Relaxed structures from a DFT study of interstitial H in amorphous In2O3

They can include metastable forms and reference structures, such as a clean host or a free molecule. Learned potentials proposed many of the starting structures, and made any amorphous part.

A periodic cell (HIn72O108, charge +1), relaxed in r2SCAN:
181
Lattice="13.4489 0 0 0 13.4489 0 0 0 13.4489" pbc="T T T"
In 4.925 10.324 0.236
O 9.048 3.928 0.252
In 2.366 7.705 0.303
O 6.712 1.746 0.416
In 13.261 10.479 0.392
In 2.134 12.856 0.406
O 3.968 6.434 0.535
O 9.606 0.613 0.555
In 10.623 8.352 0.884
O 12.107 1.662 1.053
O 7.024 7.513 1.109
O 3.318 11.326 1.095
In 8.426 11.97 1.089
In 7.919 5.515 1.221
O 6.858 10.546 1.232
O 3.591 0.66 1.305
In 10.198 2.586 1.323
O 1.308 9.186 1.329
In 11.527 13.092 1.315
O 1.006 6.385 1.386
O 0.358 12.348 1.451
In 2.279 2.246 1.65
O 3.525 3.916 1.742
In 12.672 5.069 1.678
O 4.272 8.9 1.687
O 11.591 6.803 2.042
O 12.187 9.505 1.953
O 10.229 11.621 2.032
O 0.709 3.631 2.155
In 5.051 7.048 2.192
In 7.246 1.485 2.441
O 6.162 5.142 2.563
In 7.478 9.081 2.579
O 9.525 8.691 2.747
In 2.78 10.021 2.702
O 7.555 12.94 2.736
O 11.329 3.731 2.817
In 13.419 7.925 2.779
O 8.821 2.65 2.916
In 1.999 5.193 2.92
In 12.823 2.285 3.218
O 8.858 5.638 3.194
O 1.37 1.258 3.328
O 11.967 0.314 3.453
In 4.772 3.83 3.456
In 10.989 10.238 3.464
O 5.594 1.961 3.613
O 3.542 6.406 3.621
H 5.41 12.626 3.636
In 0.52 12.781 3.558
O 0.203 5.934 3.831
In 10.388 6.963 3.858
O 6.386 7.69 3.858
O 2.101 11.567 4.048
O 1.39 8.779 4.072
In 9.804 3.818 4.385
In 7.063 5.795 4.399
O 7.336 10.148 4.444
O 12.716 11.271 4.428
O 2.891 3.683 4.458
O 11.847 8.419 4.467
O 3.902 9.68 4.537
O 5.461 12.522 4.601
In 7.817 12.23 4.737
O 9.838 11.29 4.895
O 13.357 3.059 5.163
In 2.879 7.702 5.183
In 1.817 1.965 5.304
In 11.464 12.742 5.308
O 5.499 4.57 5.364
O 10.959 5.42 5.369
In 5.694 9.119 5.407
O 7.659 0.732 5.503
In 5.58 1.093 5.502
In 3.611 11.816 5.494
O 10.427 2.219 5.645
In 0.809 10.182 5.557
O 0.204 0.262 5.747
O 8.212 4.644 5.743
In 13.222 5.244 5.725
O 9.485 7.731 5.737
O 3.486 0.58 6.033
In 8.773 9.698 6.077
In 3.515 4.69 6.304
O 1.937 6.021 6.349
O 4.685 7.437 6.279
In 11.498 8.282 6.558
In 12.125 2.329 6.848
O 2.027 8.782 6.841
O 12.714 9.922 6.904
O 4.79 10.739 6.894
O 2.007 11.415 6.877
O 7.876 11.47 6.861
In 9.081 1.27 7.012
In 9.402 5.894 7.033
O 2.383 2.983 7.11
O 7.094 8.753 7.091
O 10.603 13.079 7.098
In 6.617 4.055 7.188
O 12.897 6.848 7.187
O 5.536 2.168 7.306
O 12.891 4.149 7.592
In 0.992 13.105 7.589
O 10.164 10.012 7.808
O 4.746 4.989 8
In 5.707 7.189 8.036
O 7.449 5.908 8.097
In 1.334 7.287 8.143
In 3.272 9.89 8.149
In 3.672 1.585 8.187
O 8.064 2.868 8.183
In 6.487 10.571 8.184
O 0.043 1.516 8.295
O 10.498 7.332 8.298
O 10.77 1.82 8.492
O 10.261 4.663 8.489
In 9.335 11.97 8.483
O 8.159 0.207 8.606
In 1.009 3.411 8.812
In 12 5.713 8.828
In 12.242 10.325 8.834
O 2.459 0.069 9.043
O 5.202 9.052 9.018
O 13.158 12.181 9.084
O 0.83 5.591 9.334
In 6.799 1.571 9.363
In 9.308 8.698 9.368
O 2.815 8.098 9.498
O 0.122 8.809 9.61
In 11.98 0.599 9.715
O 2.903 2.983 9.703
In 9.661 3.06 9.702
O 8.192 10.472 9.71
O 5.874 11.84 9.684
O 4.907 1.046 9.873
O 2.742 10.968 9.931
In 4.398 4.512 10.045
In 7.451 5.625 10.222
O 5.489 6.477 10.174
O 10.482 12.553 10.338
O 6.326 3.735 10.354
O 11 9.527 10.385
In 4.132 12.599 10.374
O 8.245 7.51 10.734
In 1.134 12.437 10.699
In 4.717 8.252 10.879
O 8.171 1.745 11.049
O 11.846 6.062 10.951
In 1.808 9.29 10.97
O 0.086 0.732 11.13
O 8.957 4.478 11.087
O 0.623 3.452 11.175
In 12.431 8.019 11.205
O 11.012 1.97 11.31
In 6.975 11.266 11.326
In 1.142 5.465 11.391
In 2.33 2.044 11.541
O 3.196 5.149 11.622
O 2.783 13.359 11.849
In 9.593 0.451 11.878
O 0.987 7.439 12.02
In 10.469 10.819 11.974
O 6.184 9.402 12.064
O 0.92 10.867 12.068
O 3.447 8.987 12.325
In 7.43 3.195 12.373
In 10.423 5.199 12.384
O 8.579 12.077 12.384
O 5.359 12.272 12.429
O 4.164 2.581 12.492
In 12.811 2.282 12.55
In 7.847 8.169 12.704
O 11.962 9.057 12.851
O 11.804 11.957 13.02
O 6.486 4.899 13.089
In 4.989 0.774 13.233
O 9.262 9.592 13.214
O 12.002 4.225 13.31
In 4.4 4.547 13.308
O 1.296 1.645 13.372
O 9.423 6.725 13.424

A periodic cell (HIn72O108, charge +1), relaxed in HSE06:
181
Lattice="13.4489 0 0 0 13.4489 0 0 0 13.4489" pbc="T T T"
O 9.041 3.902 0.24
In 2.319 7.648 0.291
In 5.03 10.249 0.298
In 2.215 12.543 0.293
In 13.272 10.448 0.425
O 9.637 0.585 0.524
O 6.718 1.695 0.476
O 3.929 6.404 0.551
In 10.671 8.321 0.878
O 12.114 1.67 0.989
O 7.046 7.487 1.096
In 8.483 11.983 1.111
O 3.401 0.615 1.154
In 7.926 5.497 1.217
O 6.962 10.516 1.233
O 3.509 11.29 1.205
In 10.194 2.557 1.307
O 1.379 9.188 1.331
In 11.585 13.101 1.259
O 0.982 6.383 1.436
O 0.419 12.343 1.433
In 2.173 2.219 1.599
In 12.665 5.049 1.646
O 3.498 3.845 1.759
O 4.39 8.882 1.763
O 12.225 9.468 1.979
O 10.297 11.64 2.021
O 11.602 6.776 2.07
O 0.671 3.646 2.234
In 5.046 6.998 2.197
In 7.261 1.466 2.488
O 6.14 5.113 2.569
In 7.495 9.037 2.591
O 9.547 8.684 2.723
In 2.839 9.97 2.736
O 7.592 12.927 2.75
O 11.315 3.712 2.789
In 13.429 7.895 2.827
O 8.839 2.629 2.914
In 1.983 5.172 2.957
O 8.846 5.634 3.192
O 1.345 1.267 3.319
In 12.797 2.286 3.25
O 11.991 0.31 3.435
In 4.747 3.794 3.46
In 11.004 10.232 3.452
In 0.553 12.771 3.541
O 5.59 1.94 3.617
O 3.521 6.4 3.617
H 5.385 12.585 3.649
O 0.239 5.957 3.898
In 10.379 6.968 3.858
O 6.404 7.661 3.856
O 2.118 11.543 4.046
O 1.399 8.775 4.094
In 9.799 3.834 4.367
In 7.043 5.767 4.388
O 7.341 10.123 4.446
O 12.724 11.279 4.436
O 2.887 3.669 4.485
O 11.837 8.419 4.475
O 3.911 9.662 4.574
O 5.449 12.501 4.61
In 7.807 12.204 4.741
O 9.836 11.268 4.876
O 13.322 3.05 5.186
In 2.889 7.689 5.198
In 1.786 1.951 5.303
In 11.453 12.737 5.27
O 5.487 4.555 5.354
O 10.945 5.432 5.355
In 5.706 9.098 5.4
O 7.641 0.704 5.498
In 5.571 1.076 5.502
In 3.597 11.81 5.515
In 0.806 10.179 5.566
O 0.269 0.25 5.72
O 10.392 2.264 5.656
O 8.201 4.671 5.744
In 13.208 5.249 5.745
O 9.495 7.751 5.742
O 3.496 0.572 6.032
In 8.773 9.7 6.093
In 3.51 4.66 6.315
O 4.704 7.432 6.272
O 1.972 6.024 6.372
In 11.502 8.279 6.556
O 2.043 8.787 6.85
In 12.073 2.373 6.867
O 12.729 9.889 6.934
O 4.761 10.754 6.928
O 1.983 11.415 6.882
O 7.863 11.458 6.862
In 9.058 1.272 6.993
In 9.39 5.914 7.029
O 10.57 13.089 7.04
O 2.356 2.962 7.106
O 7.083 8.768 7.085
In 6.606 4.065 7.179
O 12.903 6.865 7.2
O 5.518 2.192 7.27
O 12.886 4.167 7.593
In 0.961 13.106 7.588
O 10.165 10.049 7.835
O 4.746 4.999 7.993
In 5.706 7.197 8.029
O 7.436 5.917 8.1
In 1.374 7.291 8.126
In 3.661 1.574 8.154
O 8.045 2.873 8.177
In 3.251 9.92 8.171
In 6.467 10.572 8.188
O 13.431 1.507 8.275
O 10.48 7.358 8.287
O 10.725 1.82 8.481
O 10.267 4.681 8.463
In 9.311 11.983 8.467
O 8.141 0.217 8.589
In 0.988 3.388 8.799
In 11.999 5.731 8.817
In 12.235 10.341 8.845
O 2.412 0.098 9.031
O 5.206 9.035 9.013
O 13.141 12.194 9.1
O 0.839 5.65 9.295
In 6.794 1.587 9.355
In 9.319 8.72 9.393
O 2.796 8.168 9.513
In 11.931 0.613 9.708
O 2.934 3.001 9.664
In 9.646 3.093 9.677
O 0.147 8.952 9.731
O 8.176 10.481 9.709
O 5.821 11.785 9.717
O 4.908 1.02 9.79
In 4.413 4.529 10.034
O 2.724 11.018 9.95
In 7.437 5.64 10.217
O 5.463 6.486 10.189
O 6.326 3.765 10.345
O 10.438 12.577 10.341
O 11.001 9.539 10.41
In 4.118 12.633 10.401
O 8.233 7.518 10.735
In 1.117 12.53 10.7
O 0.519 3.485 10.938
O 11.8 6.102 10.909
In 4.724 8.281 10.872
In 1.838 9.364 11.021
O 8.09 1.732 11.076
O 8.937 4.487 11.069
O 13.371 0.679 11.201
In 12.455 8.013 11.206
O 10.93 2.022 11.275
In 1.139 5.435 11.327
In 6.959 11.274 11.335
In 2.468 2.199 11.546
O 3.152 4.974 11.644
O 2.739 0.011 11.832
In 9.547 0.474 11.858
O 1.016 7.389 12.002
In 10.45 10.85 11.959
O 6.205 9.399 12.085
O 3.455 8.95 12.343
O 1.142 11.041 12.252
In 7.379 3.172 12.396
In 10.402 5.196 12.355
O 8.569 12.066 12.394
O 5.331 12.29 12.43
In 12.786 2.362 12.453
O 4.338 2.568 12.472
In 7.886 8.166 12.713
O 12.065 8.989 12.888
O 11.836 11.871 13.03
O 6.468 4.86 13.137
O 1.297 2.23 13.21
O 9.341 9.544 13.173
In 4.989 0.753 13.3
O 12.018 4.283 13.251
In 4.387 4.514 13.353
O 9.444 6.705 13.427

A periodic cell (HIn72O108, charge -1), relaxed in r2SCAN:
181
Lattice="13.4489 0 0 0 13.4489 0 0 0 13.4489" pbc="T T T"
O 9.133 3.933 0.264
In 2.368 7.681 0.253
In 2.216 12.861 0.342
In 5.042 10.412 0.398
In 13.325 10.478 0.38
O 6.731 1.841 0.48
O 4.037 6.495 0.51
O 9.643 0.593 0.562
In 10.67 8.36 0.882
O 12.106 1.679 1.027
O 3.272 11.295 1.1
In 8.46 12.047 1.146
O 3.691 0.681 1.164
In 7.972 5.513 1.234
O 7.101 7.513 1.161
O 1.344 9.151 1.321
O 7.002 10.545 1.335
In 11.587 13.073 1.29
In 10.156 2.525 1.379
O 1.042 6.365 1.365
O 0.404 12.356 1.416
In 2.384 2.236 1.605
In 12.706 5.055 1.664
O 3.562 3.958 1.754
O 4.376 8.963 1.758
O 11.637 6.799 2.03
O 12.232 9.51 1.953
O 10.298 11.583 1.976
O 0.759 3.61 2.108
In 5.107 7.086 2.188
In 7.169 1.503 2.501
O 6.218 5.191 2.555
In 7.544 9.084 2.657
In 2.795 10.018 2.72
O 11.337 3.718 2.791
In 0.006 7.919 2.761
O 9.584 8.677 2.762
O 7.7 13.02 2.822
O 8.778 2.684 2.941
In 2.024 5.19 2.911
In 12.85 2.268 3.139
O 8.915 5.649 3.198
O 1.39 1.248 3.283
O 11.976 0.308 3.401
In 4.804 3.952 3.498
In 11.011 10.244 3.467
In 0.522 12.771 3.526
O 5.547 2.062 3.625
O 3.558 6.446 3.576
O 0.218 5.911 3.815
In 10.446 6.958 3.861
O 6.404 7.735 3.899
O 1.413 8.768 4.056
O 2.082 11.558 4.062
In 9.824 3.799 4.406
In 7.139 5.861 4.39
O 12.718 11.28 4.414
O 2.905 3.736 4.457
O 11.896 8.409 4.47
O 7.33 10.166 4.514
O 3.904 9.692 4.569
In 7.586 12.28 4.821
O 9.832 11.275 4.892
O 5.445 12.605 4.874
O 13.334 3.062 5.097
In 1.786 2.042 5.236
In 2.896 7.689 5.182
O 5.516 4.859 5.34
In 11.421 12.742 5.298
O 10.975 5.418 5.363
In 5.497 1.102 5.483
In 5.7 9.158 5.473
In 0.811 10.182 5.537
In 3.653 11.814 5.491
O 7.614 0.819 5.585
O 10.405 2.197 5.663
O 8.233 4.647 5.744
In 13.234 5.218 5.718
O 9.496 7.756 5.728
O 13.428 0.297 5.784
O 3.169 0.606 6.043
In 8.787 9.757 6.109
O 1.971 6 6.336
In 3.562 4.633 6.353
O 4.634 7.572 6.384
In 11.509 8.284 6.555
In 12.144 2.248 6.804
O 5.072 2.642 6.789
O 1.963 8.762 6.81
O 2.011 11.409 6.843
O 12.695 9.94 6.884
O 7.858 11.496 6.948
In 9.38 5.929 7.028
O 4.79 10.69 6.98
In 9.041 1.25 7.068
O 2.204 3.092 7.092
In 6.597 4.076 7.139
O 10.556 13.073 7.105
O 12.893 6.825 7.174
O 7.146 8.759 7.165
In 0.991 13.105 7.508
O 12.835 4.117 7.566
O 10.165 10.024 7.842
In 3.539 1.667 7.976
O 4.732 5.082 8.062
O 7.439 5.891 8.114
In 1.339 7.236 8.113
In 5.699 7.171 8.086
In 3.279 9.783 8.118
O 7.899 2.802 8.213
O 0.038 1.514 8.307
O 10.499 7.338 8.29
In 6.487 10.562 8.28
O 10.769 1.831 8.498
O 10.191 4.669 8.486
In 9.343 11.973 8.54
O 8.232 0.226 8.78
In 0.965 3.407 8.837
In 11.965 5.685 8.796
In 12.245 10.337 8.827
O 5.072 0.695 8.892
O 2.373 0.129 9.028
O 5.235 8.991 9.096
O 13.17 12.186 9.051
O 0.795 5.562 9.328
O 2.805 8.053 9.443
In 9.295 8.703 9.377
In 6.803 1.504 9.614
O 0.123 8.819 9.594
In 12.022 0.607 9.711
O 2.96 2.936 9.674
In 9.625 3.048 9.686
O 8.204 10.482 9.789
O 2.709 10.957 9.827
O 5.799 11.664 9.894
In 4.079 12.67 10.022
In 4.385 4.513 10.086
In 7.457 5.594 10.244
O 5.516 6.439 10.274
O 10.559 12.538 10.35
O 6.304 3.674 10.425
O 11.008 9.517 10.384
O 8.267 7.484 10.737
In 1.171 12.418 10.652
O 11.845 6.064 10.912
In 1.834 9.276 10.92
In 4.792 8.239 10.974
O 0.172 0.725 11.121
O 8.339 1.826 11.1
O 0.65 3.423 11.141
O 8.986 4.489 11.096
In 12.433 8.023 11.18
H 5.874 0.887 11.328
O 11.104 1.943 11.318
In 1.094 5.45 11.396
In 2.329 2.002 11.512
In 7 11.235 11.479
O 3.159 5.215 11.624
O 2.954 13.344 11.738
In 9.68 0.428 11.879
O 0.963 7.429 11.997
In 10.507 10.806 11.989
O 0.979 10.871 12.047
O 6.223 9.337 12.177
O 3.415 8.954 12.299
In 7.474 3.201 12.434
In 10.476 5.183 12.381
O 8.679 12.066 12.42
O 4.098 2.668 12.485
In 12.852 2.271 12.552
In 7.891 8.121 12.726
O 12.018 9.061 12.848
O 5.626 12.161 12.809
O 11.87 11.962 12.986
In 5.106 0.794 13.065
O 6.533 4.934 13.093
O 12.158 4.298 13.226
O 9.317 9.537 13.176
In 4.417 4.589 13.3
O 1.331 1.579 13.367
O 9.482 6.704 13.434

A periodic cell (HIn72O108, charge -1), relaxed in HSE06:
181
Lattice="13.4489 0 0 0 13.4489 0 0 0 13.4489" pbc="T T T"
In 2.319 7.643 0.213
O 9.116 3.938 0.264
In 2.262 12.845 0.331
In 13.344 10.443 0.363
O 6.753 1.86 0.497
In 5.13 10.469 0.474
O 9.663 0.602 0.559
O 3.987 6.486 0.555
In 10.699 8.34 0.877
O 12.114 1.67 1.026
O 3.686 0.695 1.143
O 3.308 11.282 1.091
In 7.965 5.526 1.227
O 7.109 7.518 1.152
In 8.499 12.069 1.169
O 1.381 9.133 1.312
In 11.605 13.075 1.274
In 10.182 2.548 1.36
O 1.016 6.359 1.383
O 7.081 10.549 1.361
O 0.448 12.34 1.371
In 2.365 2.232 1.6
In 12.703 5.042 1.662
O 3.551 3.943 1.761
O 4.487 9.019 1.817
O 11.643 6.784 2.046
O 12.256 9.498 1.954
O 10.324 11.615 2.007
O 0.757 3.608 2.128
In 5.097 7.099 2.191
In 7.207 1.515 2.507
O 6.198 5.208 2.556
O 9.596 8.674 2.743
In 7.558 9.068 2.674
In 2.821 10.004 2.708
O 11.354 3.702 2.8
In 0.01 7.904 2.773
O 7.692 13.026 2.829
O 8.821 2.672 2.938
In 2.022 5.196 2.915
In 12.856 2.255 3.151
O 8.899 5.655 3.19
O 1.393 1.237 3.299
O 12.026 0.286 3.395
In 4.804 3.949 3.489
In 11.03 10.231 3.457
In 0.54 12.743 3.463
O 5.588 2.084 3.622
O 3.54 6.47 3.569
O 0.237 5.906 3.841
In 10.434 6.962 3.852
O 6.418 7.73 3.905
O 1.414 8.779 4.046
O 2.106 11.564 4.02
In 9.83 3.804 4.408
In 7.126 5.854 4.379
O 12.749 11.283 4.407
O 2.923 3.752 4.461
O 11.893 8.395 4.46
O 7.327 10.168 4.519
O 3.903 9.694 4.581
In 7.541 12.274 4.827
O 9.874 11.218 4.903
O 5.416 12.617 4.891
O 13.351 3.04 5.099
In 1.814 2.075 5.226
In 2.893 7.701 5.18
O 5.509 4.845 5.335
O 10.96 5.431 5.343
In 11.434 12.702 5.31
In 5.498 1.116 5.465
In 5.697 9.156 5.472
In 0.798 10.177 5.531
In 3.631 11.813 5.489
O 7.602 0.8 5.582
O 10.393 2.244 5.699
O 8.225 4.677 5.74
In 13.198 5.191 5.71
O 9.502 7.775 5.732
O 13.297 0.318 5.893
O 3.162 0.636 6.034
In 8.786 9.768 6.125
O 1.99 6.014 6.337
In 3.565 4.652 6.355
O 4.63 7.578 6.385
In 11.51 8.262 6.538
In 12.151 2.199 6.81
O 5.103 2.614 6.808
O 1.946 8.775 6.789
O 1.967 11.441 6.799
O 12.679 9.913 6.882
O 7.833 11.488 6.949
In 9.365 5.951 7.025
O 4.761 10.697 6.995
In 9.03 1.25 7.053
O 2.223 3.104 7.092
In 6.596 4.084 7.131
O 10.484 13.071 7.065
O 12.878 6.801 7.164
O 7.121 8.775 7.152
O 12.821 4.098 7.55
In 0.949 13.104 7.534
O 10.151 10.056 7.878
In 3.537 1.665 7.973
O 4.744 5.075 8.057
O 7.429 5.903 8.109
In 1.325 7.223 8.072
In 5.689 7.177 8.084
In 3.264 9.767 8.105
O 7.894 2.81 8.202
O 10.485 7.358 8.28
In 6.466 10.559 8.284
O 0.031 1.528 8.361
O 10.759 1.817 8.515
O 10.177 4.686 8.468
In 9.318 11.991 8.538
O 8.202 0.235 8.761
In 0.962 3.401 8.819
In 11.952 5.676 8.782
In 12.239 10.318 8.823
O 2.365 0.12 9.004
O 5.034 0.748 8.989
O 5.223 8.983 9.102
O 13.142 12.173 9.066
O 0.785 5.543 9.299
O 2.768 8.048 9.376
In 9.312 8.728 9.403
In 6.806 1.52 9.607
O 0.096 8.8 9.595
In 12.009 0.621 9.747
O 2.952 2.945 9.675
In 9.608 3.063 9.653
O 8.183 10.494 9.792
O 2.685 10.948 9.799
O 5.766 11.653 9.903
In 4.045 12.66 10.008
In 4.411 4.501 10.075
In 7.466 5.618 10.23
O 5.529 6.454 10.264
O 6.319 3.694 10.426
O 11.015 9.533 10.408
O 10.528 12.565 10.368
O 8.258 7.51 10.744
In 1.144 12.399 10.662
O 11.788 6.072 10.88
In 1.834 9.246 10.878
In 4.848 8.257 10.992
O 0.147 0.694 11.145
O 8.336 1.846 11.092
O 8.982 4.498 11.077
O 0.667 3.423 11.154
In 12.43 7.998 11.176
O 11.104 1.938 11.341
In 1.17 5.43 11.333
H 5.899 0.902 11.366
In 2.347 2.006 11.517
In 6.991 11.267 11.477
O 3.21 5.209 11.611
O 2.919 13.326 11.723
In 9.658 0.45 11.883
O 0.958 7.367 11.966
O 0.965 10.82 12.01
In 10.498 10.835 11.98
O 3.385 8.862 12.245
O 6.239 9.367 12.204
In 7.473 3.214 12.432
In 10.463 5.184 12.37
O 8.677 12.073 12.434
O 4.1 2.677 12.496
In 12.858 2.273 12.552
In 7.918 8.15 12.738
O 5.666 12.189 12.848
O 12.071 8.984 12.87
O 11.877 11.907 13.016
In 5.137 0.826 13.083
O 6.516 4.917 13.119
O 9.371 9.525 13.16
O 12.098 4.271 13.254
In 4.413 4.595 13.316
O 1.338 1.606 13.355
O 9.485 6.701 13.431

A periodic cell (HIn72O108, charge +1), relaxed in r2SCAN:
181
Lattice="13.4489 0 0 0 13.4489 0 0 0 13.4489" pbc="T T T"
In 4.899 10.324 0.214
O 9.036 3.953 0.256
In 2.376 7.727 0.318
O 6.702 1.761 0.381
In 13.254 10.495 0.392
In 2.133 12.887 0.414
O 9.62 0.635 0.55
O 3.972 6.44 0.528
In 10.624 8.371 0.9
In 8.512 11.756 0.973
O 12.136 1.667 1.053
O 7.025 7.535 1.107
O 3.297 11.329 1.07
In 7.91 5.534 1.208
O 3.615 0.677 1.285
In 10.241 2.623 1.286
O 1.29 9.202 1.328
O 6.806 10.569 1.308
In 11.515 13.117 1.342
O 1.011 6.398 1.382
O 0.36 12.354 1.454
In 2.296 2.254 1.647
O 3.539 3.925 1.73
In 12.683 5.08 1.685
O 4.233 8.893 1.657
O 11.596 6.815 2.037
O 12.166 9.532 1.956
O 0.723 3.639 2.142
O 10.196 11.68 2.111
In 5.044 7.056 2.191
In 7.25 1.542 2.385
O 6.17 5.152 2.55
In 7.468 9.062 2.615
H 6.547 12.477 2.582
O 7.433 12.882 2.622
In 2.777 10.044 2.702
O 11.347 3.738 2.821
In 13.416 7.945 2.781
O 9.519 8.698 2.755
O 8.883 2.579 2.905
In 2.005 5.204 2.913
In 12.842 2.288 3.215
O 8.867 5.628 3.177
O 1.384 1.264 3.328
O 11.979 0.32 3.449
In 4.783 3.842 3.449
In 10.982 10.246 3.495
O 5.65 2 3.6
O 3.542 6.42 3.615
In 0.529 12.787 3.566
O 0.202 5.942 3.821
In 10.396 6.949 3.857
O 6.38 7.675 3.865
O 1.387 8.799 4.067
O 2.121 11.581 4.065
O 2.91 3.717 4.444
In 9.826 3.787 4.385
In 7.084 5.784 4.39
O 12.719 11.278 4.427
O 11.844 8.418 4.462
O 3.917 9.654 4.513
O 7.334 10.125 4.472
O 5.552 12.553 4.787
O 9.812 11.289 4.918
In 7.686 12.205 4.903
O 13.4 3.071 5.148
In 2.876 7.72 5.173
In 1.86 2.002 5.294
In 11.456 12.746 5.31
O 7.761 0.77 5.443
O 5.519 4.587 5.356
O 10.97 5.408 5.359
In 5.688 9.092 5.432
In 5.61 1.055 5.471
In 3.722 11.832 5.458
O 10.488 2.203 5.636
In 0.848 10.22 5.557
O 8.236 4.623 5.727
In 13.231 5.242 5.719
O 9.497 7.713 5.731
O 0.133 0.278 5.773
O 3.415 0.635 6.052
In 8.791 9.674 6.085
In 3.545 4.74 6.294
O 1.939 6.036 6.337
O 4.673 7.403 6.292
In 11.519 8.285 6.556
In 12.196 2.286 6.826
O 2.026 8.791 6.838
O 12.742 9.924 6.891
O 4.806 10.642 6.9
O 2.079 11.435 6.854
O 7.894 11.426 6.926
In 9.128 1.268 7.002
In 9.421 5.879 7.024
O 2.412 3.047 7.106
O 7.117 8.712 7.106
O 10.621 13.061 7.118
In 6.64 4.033 7.169
O 12.904 6.842 7.182
O 5.569 2.149 7.27
O 12.896 4.142 7.58
In 1.05 13.116 7.559
O 10.19 9.999 7.806
O 4.778 4.972 8.003
In 5.72 7.163 8.042
O 7.471 5.889 8.088
In 1.336 7.292 8.132
In 3.279 9.879 8.147
In 3.689 1.607 8.153
O 8.096 2.86 8.172
In 6.489 10.521 8.203
O 0.105 1.526 8.303
O 10.512 7.324 8.287
O 10.819 1.824 8.483
O 10.267 4.669 8.505
In 9.357 11.962 8.499
O 8.19 0.206 8.596
In 1.037 3.438 8.786
In 12.012 5.707 8.829
In 12.268 10.333 8.819
O 2.493 0.076 9.044
O 5.221 9.016 9.048
O 13.193 12.189 9.062
In 6.829 1.563 9.345
O 0.83 5.597 9.334
In 9.323 8.687 9.353
O 2.82 8.088 9.495
O 0.127 8.801 9.598
In 12.023 0.604 9.702
O 2.909 2.983 9.7
In 9.689 3.049 9.695
O 8.211 10.461 9.725
O 5.875 11.843 9.656
O 4.93 1.064 9.852
O 2.75 10.965 9.926
In 4.429 4.482 10.047
In 7.485 5.623 10.209
O 5.52 6.457 10.181
O 6.361 3.724 10.349
In 4.136 12.617 10.333
O 10.524 12.552 10.342
O 11.015 9.525 10.368
O 8.274 7.514 10.745
In 1.156 12.429 10.685
In 4.721 8.213 10.893
O 8.205 1.748 11.037
O 11.847 6.073 10.956
In 1.814 9.287 10.96
O 0.13 0.74 11.126
O 8.979 4.475 11.085
O 0.642 3.474 11.212
In 12.444 8.026 11.208
O 11.048 1.968 11.303
In 6.964 11.273 11.301
In 1.183 5.482 11.385
In 2.314 2.026 11.52
O 3.235 5.192 11.598
O 2.807 13.35 11.846
In 9.625 0.463 11.882
In 10.496 10.825 11.931
O 0.993 7.451 12.024
O 0.866 10.846 12.028
O 6.195 9.41 12.076
In 7.445 3.206 12.35
O 3.454 8.992 12.316
O 8.588 12.086 12.328
In 10.426 5.226 12.382
O 5.376 12.271 12.423
O 4.154 2.598 12.457
In 12.829 2.29 12.555
In 7.862 8.194 12.704
O 11.925 9.075 12.842
O 6.491 4.909 13.074
O 11.764 11.956 13.062
In 4.977 0.787 13.184
O 11.954 4.207 13.345
In 4.406 4.556 13.296
O 9.233 9.684 13.285
O 1.311 1.627 13.377
O 9.431 6.769 13.414
